Relaxed structures: Be3Hf on amorphous HfO2

The learned potential PET-MAD made the oxide and the electrode by melting and quenching. DFT then relaxed the atoms toward forces of 0.1 eV/Å.

A periodic stack of oxide and electrode (Be77Hf68O84), relaxed in r2SCAN:
229
Lattice="10.5 0 0 0 10.5 0 0 0 26.4464" pbc="T T T"
O 8.713 3.007 0.222
Hf 3.775 5.646 0.23
Hf 5.283 0.122 0.355
Hf 6.683 7.02 1.035
O 6.745 9.186 0.959
O 1.137 2.173 1.132
O 0.006 7.691 1.167
O 8.9 0.672 1.581
O 0.428 4.6 1.698
O 5.339 5.691 1.658
O 3.273 4.311 1.768
O 1.617 9.983 1.822
O 2.952 6.881 1.88
O 4.377 9.508 1.912
Hf 10.112 9.521 2.03
O 5.771 1.171 2.127
O 8.4 6.502 2.302
Hf 10.354 6.247 2.581
Hf 1.815 3.326 2.662
Hf 2.896 8.694 2.933
O 6.274 7.635 2.997
Hf 6.384 9.651 3.038
Hf 8.906 1.831 3.282
Hf 4.064 5.611 3.296
O 8.489 8.974 3.313
O 0.846 7.809 3.563
Hf 4.817 1.893 3.733
O 10.268 0.196 3.776
O 2.783 1.841 3.753
O 0.232 2.852 3.877
O 7.986 3.428 3.938
O 4.984 3.928 4.013
O 7.513 0.64 4.114
O 2.318 4.749 4.205
Hf 7.922 7.136 4.26
O 9.568 5.699 4.435
O 3.876 7.398 4.353
O 4.928 10.452 4.356
O 2.141 9.712 4.683
Hf 1.184 1.073 5.022
O 6.5 6.02 5.146
O 6.711 8.735 5.332
Hf 9.31 3.874 5.375
Hf 8.799 10.086 5.358
O 9.501 1.732 5.531
O 9.397 8.124 5.549
Hf 0.919 8.259 5.559
O 5.485 2.088 5.688
Hf 5.917 4.122 5.965
Hf 5.146 7.366 6.07
O 4.228 5.422 6.224
Hf 5.67 0.135 6.315
Hf 2.34 4.612 6.314
O 1.751 6.619 6.343
O 0.307 10.136 6.362
O 1.782 2.425 6.52
O 7.843 4.154 6.693
O 4.379 9.111 6.726
O 7.622 0.173 6.87
O 0.254 4.381 6.881
Be 0.695 2.977 7.631
Be 2.105 6.842 7.831
Be 0.618 10.096 7.91
Be 3.823 9.711 8.087
Be 0.114 5.19 8.342
Hf 2.985 1.973 8.484
Hf 7.543 5.129 8.526
Hf 4.484 5.274 8.538
Hf 7.876 0.279 8.831
Be 5.258 0.539 9.076
Be 9.191 7.376 9.203
Be 0.892 7.898 9.327
Be 3.256 7.908 9.315
Be 0.026 1.125 9.443
Be 2.011 4.221 9.392
Be 0.161 3.306 9.629
Hf 5.88 7.855 9.642
Be 10.02 9.521 9.595
Be 2.073 10.076 9.599
Be 2.224 6.241 9.817
Be 8.784 2.462 9.919
Hf 6.2 2.586 10.403
Be 8.079 8.794 10.407
Be 4.101 9.674 10.355
Be 3.794 3.562 10.558
Be 6.13 5.288 10.642
Be 3.957 1.325 10.686
Be 8.136 4.231 10.723
Be 7.936 6.656 10.842
Hf 10.452 5.551 10.92
Be 4.171 6.507 11.028
Be 6.246 10.181 11.048
Be 9.864 8.157 11.235
Be 0.685 10.211 11.223
Hf 1.601 2.471 11.621
Hf 8.873 0.366 11.729
Be 9.72 3.236 11.66
Be 2.584 5.082 11.686
Hf 2.041 8.028 11.712
Be 2.632 0.042 11.755
Be 4.872 8.489 12.115
Be 5.922 6.634 12.245
Be 7.941 2.648 12.319
Be 4.873 4.676 12.31
Be 4.545 0.273 12.398
Be 4.305 2.51 12.435
Be 6.526 1.075 12.862
Hf 7.907 5.111 12.973
Hf 7.756 8.284 12.991
Be 1.039 0.277 13.139
Be 10.471 9.004 13.109
Be 10.069 1.928 13.222
Be 1.637 6.071 13.239
Be 3.781 6.459 13.338
Be 10.088 6.879 13.257
Be 6.083 3.188 13.365
Be 2.883 1.284 13.487
Be 5.688 9.776 13.753
Hf 0.082 4.287 13.931
Hf 3.176 9.217 14.142
Be 5.391 7.775 14.165
Be 9.569 0.067 14.308
Hf 3.234 3.897 14.425
Be 1.135 7.761 14.444
Hf 8.136 2.293 14.821
Be 7.444 10.269 14.779
Be 8.651 6.534 14.999
Be 9.663 8.42 15.038
Hf 4.904 1.461 15.086
Hf 5.938 5.339 15.051
Be 0.826 9.746 15.15
Be 2.221 6.147 15.251
Hf 1.103 1.758 15.383
Be 8.577 4.676 15.723
Be 0.161 6.351 15.717
Be 7.564 8.193 15.733
Be 3.986 7.126 15.78
Be 1.284 4.349 16.146
Be 2.85 0.032 16.219
Be 9.9 3.269 16.417
Hf 5.289 9.327 16.351
Be 6.891 0.822 16.493
Be 4.947 3.462 16.674
Be 9.33 7.546 16.979
Hf 1.675 8.239 17.049
Hf 9.147 10.335 17.016
Be 3.309 2.141 17.142
Be 7.678 5.984 17.106
Be 5.746 6.957 17.181
Hf 3.114 5.374 17.602
Hf 7.527 3.167 17.692
Be 5.729 5.004 17.746
Be 5.292 1.31 17.811
Be 1.473 3.073 17.779
Be 7.392 8.063 17.809
Be 1.284 0.562 17.865
Be 10.201 2.072 18.02
Hf 10.121 5.236 18.025
Be 3.56 0.002 18.199
Hf 4.394 8.143 19.033
Be 7.056 5.87 19.092
Be 2.599 1.598 19.163
O 6.166 1.957 19.165
Hf 4.633 3.403 19.344
Be 2.132 9.732 19.441
O 8.412 10.336 19.624
O 0.055 5.263 20.037
O 3.072 4.741 20.1
O 5.969 8.938 20.13
Hf 10.214 0.342 20.236
Hf 6.621 0.316 20.351
Hf 1.32 3.599 20.353
O 7.363 6.387 20.529
O 2.847 2.108 20.645
O 4.667 6.951 20.637
O 10.299 2.233 20.825
O 1.539 10.007 20.948
O 5.388 4.105 21.265
Hf 9.234 6.095 21.324
O 9.947 8.135 21.333
Hf 6.311 7.699 21.732
O 7.362 1.627 21.815
Hf 3.951 5.524 21.818
O 5.14 0.495 21.946
O 8.709 4.12 21.933
Hf 3.197 0.484 21.966
Hf 1.414 8.192 21.976
O 2.174 6.364 22.266
O 7.194 9.5 22.322
Hf 6.861 3.469 22.401
O 9.804 0.339 22.45
O 1.063 3.608 22.465
O 3.133 9.058 22.793
Hf 9.847 2.441 22.851
O 7.979 7.08 22.902
O 10.306 6.119 23.033
O 4.977 7.029 23.14
Hf 9.075 8.97 23.241
O 3.445 4.401 23.445
O 2.8 1.428 23.613
Hf 6.577 0.603 23.654
O 0.616 8.675 23.71
O 5.601 2.505 23.873
Hf 1.42 5.095 23.853
O 7.13 4.689 23.991
O 8.121 2.204 24.126
O 9.982 4.001 24.38
Hf 8.8 5.901 24.536
Hf 3.971 8.224 24.547
O 8.145 10.165 24.606
Hf 3.719 2.83 24.711
O 5.22 9.868 24.798
O 9.185 7.817 25.038
O 2.559 6.681 25.124
O 0.204 1.668 25.259
Hf 6.92 3.557 25.625
O 2.124 3.928 25.552
O 0.204 5.827 25.655
Hf 0.668 7.89 25.677
O 2.419 9.211 25.679
Hf 8.857 0.97 25.969
O 6.679 1.378 25.99
O 4.955 4.059 25.958
O 5.019 7.213 26.076
O 3.609 1.288 26.281
Hf 0.163 3.627 26.296
O 7.612 5.564 26.254
Hf 1.688 0.502 26.403
O 10.344 9.903 26.385

A periodic stack of oxide and electrode (Be77Hf68O84), relaxed in r2SCAN:
229
Lattice="10.5 0 0 0 10.5 0 0 0 25.9011" pbc="T T T"
O 0.358 0.88 0.006
O 6.074 8.913 0.037
O 4.332 1.21 0.108
O 8.815 8.244 0.208
Hf 7.096 0.202 0.295
O 6.782 2.176 0.616
Hf 2.108 7.552 0.85
O 0.685 5.872 0.887
O 3.38 9.161 0.994
O 4.229 3.483 1.313
O 8.737 0.136 1.494
O 9.259 3.327 1.46
O 2.146 1.335 1.566
O 6.685 7.169 1.635
O 3.854 6.648 1.696
Hf 0.026 1.592 1.838
Hf 5.096 8.426 1.827
Hf 9.447 8.694 2.125
O 5.94 10.326 2.134
Hf 4.091 1.517 2.183
O 6.372 4.776 2.179
O 0.929 8.498 2.219
Hf 7.441 3.133 2.458
Hf 10.127 4.959 2.484
O 9.033 6.702 2.453
Hf 4.288 4.886 2.765
O 0.698 3.177 2.981
O 5.955 2.019 3.308
O 0.169 0.277 3.364
Hf 7.134 6.324 3.474
O 3.421 0.185 3.582
O 8.51 1.779 3.721
O 2.582 5.341 3.71
O 8.289 9.132 3.741
O 3.546 2.899 3.819
O 8.387 4.542 3.753
O 5.721 8.033 3.799
Hf 7.031 0.307 3.942
O 2.934 8.073 4.228
Hf 1.609 9.641 4.28
O 0.284 5.306 4.404
O 5.439 5.315 4.397
Hf 1.719 3.626 4.66
O 0.39 8.006 4.796
O 8.3 6.811 5.12
O 5.491 0.064 5.234
Hf 9.961 1.369 5.189
O 1.708 1.631 5.204
Hf 1.843 6.591 5.201
Hf 3.774 1.299 5.347
Hf 4.602 8.633 5.375
O 8.204 0.218 5.762
Hf 9.055 8.656 5.755
O 10.256 3.264 5.871
Hf 9.077 5.067 5.879
O 0.244 10.098 5.886
O 3.017 9.92 5.969
O 4.068 6.742 6.059
O 7.072 4.53 6.304
O 2.412 4.749 6.264
O 4.418 2.885 6.444
Hf 5.05 4.893 6.428
O 0.285 6.149 6.736
Be 10.161 2.653 7.5
Be 3.976 7.289 7.538
Be 3.001 9.465 7.483
Hf 8.075 0.689 7.822
Be 10.16 7.127 7.815
Be 7.231 4.741 7.862
Be 6.586 8.552 7.87
Be 4.215 2.583 7.963
Hf 0.419 10.41 7.957
Hf 1.638 5.289 8.141
Be 7.91 6.791 8.154
Be 8.838 8.728 8.394
Be 2.235 7.806 8.624
Be 9.237 5.19 8.671
Be 5.771 6.516 8.721
Be 2.969 0.591 8.891
Be 1.641 2.364 8.882
Be 8.482 3.245 8.879
Be 5.625 0.787 9.005
Be 6.211 3 8.963
Be 0.124 3.769 9.297
Be 4.845 4.557 9.352
Be 3.704 6.343 9.358
Be 0.41 7.975 9.621
Hf 4.604 8.872 9.572
Be 9.945 1.765 9.706
Be 7.006 9.809 9.777
Be 9.051 7.184 9.884
Be 7.085 7.798 9.853
Be 1.831 9.482 9.89
Be 0 5.683 10.277
Hf 4.098 2.127 10.5
Hf 7.457 5.268 10.498
Be 1.414 1.048 10.612
Hf 7.445 1.74 10.735
Be 9.324 3.588 10.831
Hf 9.471 9.764 10.797
Be 5.122 6.564 10.995
Hf 1.983 4.146 11.199
Be 3.147 10.35 11.184
Hf 2.466 7.448 11.255
Be 5.542 0.044 11.459
Be 5.503 3.954 11.549
Be 10.075 7.229 11.757
Be 10.047 4.871 12.303
Be 4.289 9.069 12.283
Hf 9.999 1.75 12.505
Be 2.162 1.914 12.515
Hf 6.979 8.285 12.468
Be 5.696 1.85 12.613
Be 3.901 5.286 12.578
Be 6.161 5.725 12.69
Be 4.048 3.016 12.904
Hf 1.185 9.811 12.949
Be 7.325 0.627 13.029
Be 3.805 0.71 13.021
Hf 7.631 3.607 13.169
Be 4.526 7.182 13.185
Be 8.635 6.108 13.396
Be 0.934 3.667 13.491
Be 8.888 9.846 13.525
Hf 1.432 6.293 13.604
Be 5.553 10.202 13.614
Be 9.758 7.937 13.748
Be 2.941 4.153 14.1
Be 5.225 4.384 14.289
Be 9.912 4.607 14.499
Be 10.055 0.527 14.727
Be 6.848 5.914 14.671
Hf 3.464 9.126 14.803
Be 7.913 1.554 14.946
Be 9.689 2.64 14.912
Be 8.039 7.611 14.952
Be 3.864 6.111 15.059
Be 5.693 7.626 15.122
Be 0.967 8.264 15.089
Hf 4.973 1.794 15.191
Hf 1.732 2.022 15.235
Be 1.567 4.702 15.554
Be 9.617 9.112 15.65
Hf 7.005 9.768 15.732
Be 1.049 10.161 15.832
Be 3.715 3.998 16.069
Hf 7.847 4.136 16.206
Be 5.487 5.365 16.272
Hf 10.128 6.481 16.276
Be 2.185 6.724 16.256
Be 10.429 3.752 16.512
Be 2.811 0.066 17.001
Hf 9.532 1.218 17.037
Be 6.871 1.506 17.002
Be 1.635 8.616 17.066
Be 3.369 2.106 17.231
Be 4.891 0.383 17.424
Be 3.781 5.685 17.396
Hf 7.163 6.936 17.473
Hf 4.352 8.229 17.547
Hf 5.328 3.404 18.148
Hf 1.89 4.139 18.137
Be 8.003 2.91 18.238
Be 9.516 4.685 18.23
Be 6.776 9.815 18.205
Be 1.854 6.793 18.294
O 9.014 1.831 18.969
O 4.467 7.835 19.622
O 1.736 6.058 19.745
O 7.19 6.828 19.699
O 7.083 9.855 19.713
Hf 2.918 1.411 19.836
O 5.093 2.115 19.843
O 1.669 3.116 19.887
O 9.749 4.564 19.884
Hf 3.871 5.965 19.948
Hf 7.185 1.414 19.95
O 5.469 4.652 19.967
Hf 7.599 4.851 20.008
O 0.834 0.652 20.13
Hf 10.337 2.445 20.415
Hf 5.121 9.568 20.468
O 9.519 7.893 20.556
O 3.385 10.267 20.805
Hf 0.263 6.356 21.181
Hf 10.359 9.708 21.236
O 7.302 3.196 21.334
O 8.927 1.073 21.361
O 1.277 8.172 21.505
O 6.074 0.746 21.618
Hf 5.127 3.28 21.625
Hf 7.737 7.661 21.585
O 3.387 2.262 21.77
O 3.534 4.784 21.778
O 8.502 5.738 21.923
O 5.92 8.501 22.001
O 0.48 2.484 22.283
O 8.608 9.361 22.351
O 5.898 5.202 22.576
O 1.039 5.202 22.653
O 3.665 7.497 22.677
Hf 7.474 1.167 22.983
Hf 2.179 3.371 22.952
O 0.434 10.081 23.163
Hf 1.97 8.33 23.444
O 6.059 2.727 23.523
Hf 7.603 4.429 23.471
Hf 4.206 5.821 23.564
O 10.482 7.338 23.551
O 8.674 2.757 23.694
O 7.605 7.766 23.868
Hf 5.281 8.873 23.934
Hf 10.436 1.716 24.138
O 6.273 0.12 24.229
O 2.08 1.619 24.155
O 3.441 9.623 24.151
O 3.665 3.98 24.33
Hf 9.386 8.901 24.258
O 8.702 0.371 24.588
O 0.63 3.624 24.666
Hf 0.348 5.561 24.723
O 8.801 5.527 24.833
O 2.307 6.623 24.777
O 5.275 6.989 24.778
O 6.422 4.754 25.185
Hf 5.169 3.056 25.438
O 1.213 8.915 25.382
Hf 2.413 0.3 25.641
Hf 7.189 6.757 25.606

A periodic stack of oxide and electrode (Be77Hf68O84), relaxed in r2SCAN:
229
Lattice="10.5 0 0 0 10.5 0 0 0 26.0821" pbc="T T T"
O 6.107 0.792 0.023
Hf 0.877 4.21 0.408
O 7.452 2.976 0.676
Hf 5.796 9.437 0.807
O 6.876 5.483 1.037
O 9.484 5.892 0.971
O 4.502 2.642 1.222
O 10.035 2.916 1.244
O 2.062 8.474 1.174
O 3.727 0.022 1.354
Hf 10.015 0.636 1.39
O 1.602 5.959 1.37
O 4.163 6.26 1.55
O 7.21 7.949 1.621
O 9.758 9.099 1.663
Hf 6.295 1.771 1.857
O 2.176 3.565 1.887
Hf 8.409 4.247 1.981
Hf 0.194 7.393 2.081
O 7.114 10.418 2.093
O 1.395 0.492 2.545
Hf 5.944 6.596 2.536
O 4.909 8.536 2.584
Hf 3.153 1.912 2.761
Hf 3.048 9.18 2.809
Hf 2.998 5.182 2.934
O 7.804 2.503 3.105
Hf 8.07 9.11 3.319
O 5.027 1.239 3.378
O 9.73 4.777 3.493
O 7.054 5.015 3.503
O 9.511 0.296 3.609
O 1.598 7.89 3.58
O 4.054 3.602 3.73
O 9.393 7.463 3.695
O 4.658 6.009 4.156
O 1.71 2.418 4.326
O 6.891 7.604 4.281
O 3.085 0.025 4.357
O 1.78 5.366 4.491
Hf 0.945 0.46 4.585
O 7.161 10.367 4.722
Hf 8.252 1.613 4.935
Hf 8.435 5.967 4.867
Hf 0.374 3.9 5.011
Hf 5.586 4.138 4.971
Hf 5.196 0.532 5.308
O 6.31 2.314 5.359
O 8.714 3.789 5.558
Hf 1.29 7.307 5.645
O 10.215 1.681 5.672
Hf 5.298 7.317 5.777
O 3.264 7.605 5.844
O 0.701 9.296 5.785
O 10.25 5.891 5.916
O 6.644 5.655 5.988
O 5.154 9.261 6.374
O 3.952 1.362 6.663
O 4.675 4.027 6.758
O 1.141 3.765 6.883
Be 8.459 3.566 7.077
Hf 2.966 3.014 7.353
Be 9.654 6.249 7.368
Be 7.184 6.328 7.415
Be 0.668 9.274 7.45
Be 7.504 1.385 7.578
Hf 10.186 1.392 7.777
Hf 3.3 8.432 7.831
Be 4.466 1.031 8.121
Hf 6.012 9.407 8.386
Be 5.234 6.782 8.531
Be 1.995 0.278 8.645
Hf 5.819 4.012 8.576
Be 8.392 5.044 8.612
Be 0.909 7.327 8.592
Hf 8.72 8.253 8.684
Hf 0.495 4.264 8.843
Be 3.023 6.038 8.874
Be 8.217 2.839 8.986
Be 6.236 1.469 9.194
Be 8.185 0.405 9.486
Be 1.769 2.199 9.47
Be 10.469 10.018 9.506
Be 2.995 4.14 9.72
Be 6.986 6.198 9.731
Be 9.816 6.202 9.842
Be 3.814 10.143 9.797
Be 1.928 8.931 10.109
Be 4.615 5.361 10.515
Be 8.238 4.365 10.587
Hf 4.218 2.158 10.687
Be 7.143 8.077 10.707
Be 10.411 8.092 10.652
Be 1.96 0.576 10.832
Hf 9.912 1.874 10.835
Hf 4.527 7.908 10.842
Be 7.048 2.402 10.87
Be 1.662 3.407 11.231
Hf 1.764 6.325 11.207
Be 8.917 9.555 11.318
Hf 6.247 10.31 11.363
Be 10.313 4.522 11.509
Be 0.475 9.877 11.522
Be 6.301 5.985 11.807
Be 3.486 4.283 11.885
Hf 8.77 6.583 12.24
Be 5.648 3.994 12.32
Be 8.113 0.903 12.551
Be 6.037 1.942 12.671
Be 6.52 7.941 12.714
Be 2.191 1.736 12.776
Hf 2.522 9.229 12.77
Be 10.488 8.378 12.858
Be 4.282 0.782 13.038
Be 0.395 3.081 13.027
Hf 8.322 3.411 13.023
Be 1.976 4.596 13.222
Hf 4.123 6.353 13.383
Be 4.935 9.032 13.374
Be 8.342 8.977 13.426
Hf 10.321 0.554 13.739
Be 0.012 5.152 13.821
Be 6.674 5.238 13.817
Be 3.871 3.291 13.861
Be 1.374 6.869 13.923
Be 6.183 3.02 14.519
Hf 6.546 0.147 14.578
Be 8.666 5.442 14.673
Be 9.705 7.224 14.694
Be 1.606 2.753 14.782
Be 0.75 8.793 14.755
Be 8.366 1.973 15.109
Be 10.002 3.415 15.211
Hf 2.782 0.517 15.308
Be 5.103 4.827 15.262
Hf 6.869 7.394 15.277
Be 4.569 8.812 15.437
Be 2.576 8.014 15.53
Be 8.934 9.01 15.56
Hf 2.475 5.052 15.782
Be 0.087 1.453 15.982
Be 4.454 6.813 16.106
Be 8.821 0.376 16.336
Be 0.784 7.109 16.346
Be 10.052 5.223 16.386
Hf 4.516 2.664 16.55
Hf 7.434 4.289 16.483
Be 6.981 1.482 16.684
Be 5.176 0.127 16.898
Be 7.249 9.528 16.919
Be 3.408 9.337 17.119
Be 9.103 2.318 17.17
Hf 0.698 9.726 17.215
Be 4.808 5.146 17.364
Be 5.353 8.452 17.463
Hf 1.258 2.799 17.61
Hf 8.882 7.249 17.596
Be 0.898 5.457 17.939
Be 3.295 0.685 18.082
Be 6.244 6.62 18.116
Hf 2.899 7.126 18.084
Be 7.065 2.722 18.34
Be 9.417 4.27 18.371
Be 3.219 4.42 18.413
O 0.42 10.014 19.151
O 1.039 6.188 19.371
O 6.967 6.331 19.505
O 1.001 2.444 19.649
Hf 4.555 2.365 19.627
O 3.451 0.598 19.743
O 6.695 2.509 19.816
O 9.096 7.95 19.755
O 3.271 3.858 19.947
O 9.523 4.391 20.002
Hf 0.62 8.109 20.036
O 3.019 7.787 20.148
Hf 4.41 9.301 20.183
Hf 7.541 4.485 20.261
Hf 1.081 4.404 20.402
Hf 4.164 5.907 20.536
O 6.425 9.865 20.49
Hf 0.407 0.82 20.682
Hf 7.27 7.99 20.71
O 9.015 0.895 21.025
O 5.629 4.752 21.378
O 5.274 7.444 21.444
Hf 7.109 1.25 21.496
O 1.159 9.518 21.459
O 5.001 1.599 21.58
O 2.551 5.484 21.604
O 8.075 5.83 21.957
O 7.566 3.17 22.135
O 0.221 7.188 22.067
O 1.463 1.663 22.301
O 0.481 4.375 22.422
O 4.239 9.618 22.449
O 7.205 8.528 22.701
Hf 3.447 1.051 22.796
Hf 6.663 4.702 23.156
Hf 9.748 5.78 23.217
O 3.527 3.2 23.308
Hf 0.746 8.714 23.3
O 7.214 0.663 23.467
Hf 2.338 4.809 23.49
Hf 5.116 7.975 23.467
O 9.958 10.207 23.508
O 3.523 6.66 23.799
O 2.01 10.297 23.802
Hf 0.512 1.485 24.162
Hf 8.194 9.491 24.168
O 9.392 2.514 24.284
O 6.17 6.364 24.288
O 9.282 7.655 24.393
O 5.987 3.286 24.515
O 8.325 5.061 24.518
O 0.808 5.509 24.744
O 3.798 1.047 24.801
Hf 7.631 2.006 25.006
O 1.681 8.141 24.959
O 1.603 2.945 25.08
Hf 4.172 2.97 25.325
O 6.819 8.575 25.335
O 3.24 4.798 25.513
O 4.274 8.539 25.549
Hf 7.761 6.626 25.723
Hf 2.604 9.917 25.726
O 8.729 0.408 25.847
Hf 2.963 6.815 25.913
O 0.905 0.531 26.032

A periodic stack of oxide and electrode (Be77Hf68O84), relaxed in r2SCAN:
229
Lattice="10.5 0 0 0 10.5 0 0 0 26.2842" pbc="T T T"
O 5.251 0.679 0.02
Hf 3.743 2.224 0.022
O 9.487 8.79 0.191
Hf 3.367 7.637 0.346
O 1.742 1.774 0.55
Hf 7.737 7.6 0.673
O 4.53 6.184 1.045
O 7.699 0.042 1.133
O 9.445 6.373 1.059
O 4.976 3.447 1.213
O 9.461 3.369 1.239
O 1.749 6.872 1.346
O 3.513 9.36 1.395
O 7.045 5.74 1.592
O 6.041 8.302 1.637
Hf 5.481 10.282 1.748
Hf 7.979 2.036 1.878
O 0.994 10.041 1.882
O 3.833 1.315 1.983
Hf 9.548 9.793 2.257
Hf 8.973 5.03 2.495
O 8.435 8.163 2.665
O 2.597 4.118 2.754
O 6.249 1.343 2.919
Hf 5.571 6.519 2.854
Hf 2.613 0.032 3.07
O 9.12 1.055 3.087
Hf 4.23 3.075 3.122
O 7.746 3.52 3.168
Hf 1.99 6.08 3.269
O 0.213 4.719 3.482
O 3.695 7.206 3.508
O 5.403 4.74 3.709
O 4.59 10.04 3.75
O 2.544 1.808 4.028
O 7.942 5.926 4.157
O 9.919 9.438 4.334
O 0.712 7.086 4.411
Hf 1.359 3.39 4.547
O 6.046 7.714 4.496
Hf 8.063 8.008 4.629
O 2.343 9.343 4.87
O 7.502 9.987 4.875
Hf 5.886 0.706 4.981
O 10.488 2.102 5.025
O 4.929 2.601 5.041
Hf 6.975 4.106 5.036
O 2.735 5.127 5.022
Hf 4.227 8.422 5.154
Hf 9.182 0.753 5.424
O 7.419 2.059 5.41
Hf 0.69 8.533 5.785
O 8.746 4.202 6.038
O 9.153 7.528 6.318
O 1.072 4.192 6.45
O 5.189 9.766 6.363
Be 4.802 3.187 6.521
Hf 10.011 5.598 6.659
O 10.327 10.145 6.716
O 4.001 7.262 6.784
Be 6.859 2.201 6.955
Hf 2.929 5.439 7.015
O 1.196 6.915 7.148
Be 8.474 3.579 7.496
Be 1.293 3.202 7.648
Be 5.969 10.442 7.607
Be 8.528 7.56 7.937
Be 9.912 10.363 8.221
Be 7.944 1.265 8.43
Be 5.279 1.808 8.449
Be 3.529 3.171 8.379
Be 9.973 2.121 8.543
Hf 5.873 4.36 8.543
Hf 5.081 8.033 8.474
Be 7.689 9.547 8.731
Be 8.72 5.418 8.822
Be 10.423 4.203 9.02
Hf 0.66 6.794 9.258
Be 4.037 0.018 9.36
Hf 1.606 1.417 9.589
Be 8.585 3.278 9.636
Be 2.034 3.994 9.608
Be 9.378 8.717 9.62
Be 6.173 0.228 9.727
Be 6.802 2.283 10.111
Be 3.005 8.663 10.147
Be 0.821 9.385 10.067
Be 6.255 6.477 10.428
Be 8.66 6.867 10.401
Be 7.53 4.861 10.451
Hf 3.62 5.777 10.566
Hf 9.184 0.632 10.655
Hf 4.283 2.302 10.846
Be 10.464 3.068 10.769
Be 9.516 4.995 10.815
Be 1.113 5.119 11.124
Be 4.926 7.998 11.05
Hf 7.271 8.821 11.324
Be 4.72 10.017 11.411
Be 1.628 7.59 11.531
Be 5.802 4.475 11.554
Be 9.989 8.509 11.691
Be 6.455 0.852 11.858
Be 1.995 3.293 11.855
Hf 8.069 3.05 12.219
Hf 2.142 10.448 12.157
Be 10.339 6.412 12.312
Be 3.444 8.323 12.405
Be 0.305 1.998 12.518
Be 5.15 6.53 12.574
Be 10.404 4.197 12.652
Hf 7.759 6.105 12.692
Be 5.709 2.634 12.917
Be 8.065 0.231 13.107
Be 4.694 0.83 13.185
Be 1.603 5.453 13.228
Be 10.245 10.491 13.316
Be 3.003 2.03 13.467
Hf 3.998 4.308 13.464
Be 3.369 6.73 13.7
Hf 5.679 8.897 13.752
Be 1.345 3.458 14.134
Hf 1.14 7.99 14.092
Be 6.733 1.395 14.217
Hf 8.681 8.56 14.299
Be 1.263 1.375 14.413
Hf 9.231 2.1 14.791
Hf 6.962 4.066 14.88
Be 4.894 2.248 14.963
Hf 9.79 5.389 14.99
Be 5.06 6.181 15.041
Be 7.178 6.651 15.137
Hf 3.263 10.244 15.219
Be 5.612 0.314 15.709
Be 2.906 2.672 15.655
Be 3.563 7.656 15.723
Be 7.641 0.009 15.768
Hf 2.191 5.362 15.836
Be 4.542 4.278 16.033
Hf 0.247 10.259 15.977
Be 0.829 2.785 16.317
Be 10.067 7.815 16.274
Be 6.805 1.91 16.434
Hf 5.942 8.272 16.57
Be 1.633 7.81 16.73
Be 6.416 5.65 16.942
Be 8.305 6.718 16.947
Be 4.5 1.601 17.055
Be 8.614 9.186 17.094
Be 8.9 1.05 17.376
Be 2.269 1.172 17.407
Be 5.98 3.66 17.357
Be 4.088 6.315 17.462
Hf 8.648 3.921 17.649
Be 10.396 6.181 17.554
Be 0.779 4.338 17.929
Be 0.318 8.926 18.095
Hf 3.553 9.038 18.198
Hf 3.275 3.672 18.273
Be 1.944 6.189 18.447
Hf 6.32 10.456 18.381
O 9.062 1.899 18.703
Be 5.461 2.403 18.852
Be 6.424 4.818 19.132
Be 3.557 1.097 19.15
Hf 0.341 0.934 19.51
O 0.549 9.336 19.571
O 7.879 4.247 19.804
O 6.134 1.686 20.149
O 1.899 6.376 20.092
O 3.884 8.415 20.215
O 6.046 5.896 20.259
Hf 4.075 6.381 20.324
O 6.646 9.608 20.285
O 3.259 4.325 20.425
Hf 8.067 2.302 20.45
Hf 1.085 4.382 20.6
Hf 0.341 7.596 20.57
O 8.818 7.769 20.705
O 3.514 0.986 20.772
O 9.053 0.383 20.853
O 10.228 2.804 20.962
Hf 4.492 2.81 21.186
Hf 7.932 5.862 21.239
Hf 4.814 9.963 21.153
O 10.039 5.649 21.294
O 1.083 0.775 21.491
Hf 7.912 9.207 21.764
O 1.082 8.152 22.24
O 5.711 3.863 22.288
O 8.021 2.082 22.428
O 3.817 6.64 22.434
O 7.245 7.246 22.519
Hf 9.974 1.298 22.649
O 2.981 2.917 22.652
O 1.489 4.937 22.749
Hf 2.608 0.952 22.828
O 4.915 1.157 22.775
O 6.062 9.313 22.824
O 3.438 9.57 22.776
O 8.162 4.718 22.908
O 8.974 10.074 23.381
Hf 10.105 5.054 23.516
Hf 2.571 7.843 23.458
Hf 6.808 3.031 23.776
Hf 3.247 4.6 23.929
O 0.917 0.646 24.023
O 10.108 2.93 24.021
Hf 6.018 7.342 24.08
O 10.021 6.932 24.164
Hf 5.177 10.424 24.387
O 6.977 1.067 24.568
O 4.975 5.661 24.563
O 3.212 0.66 24.922
O 4.863 3.233 24.853
O 4.374 8.399 24.889
O 2.441 6.369 24.954
O 6.929 8.894 25.3
Hf 8.346 10.328 25.301
O 2.362 3.583 25.386
O 0.144 4.944 25.54
O 7.133 6.417 25.454
O 1.694 8.617 25.453
O 7.362 3.639 25.615
Hf 1.288 0.043 25.942
Hf 0.301 3.017 25.95
Hf 0.344 6.924 25.956
O 9.889 0.964 26.125
Hf 5.887 4.821 26.22
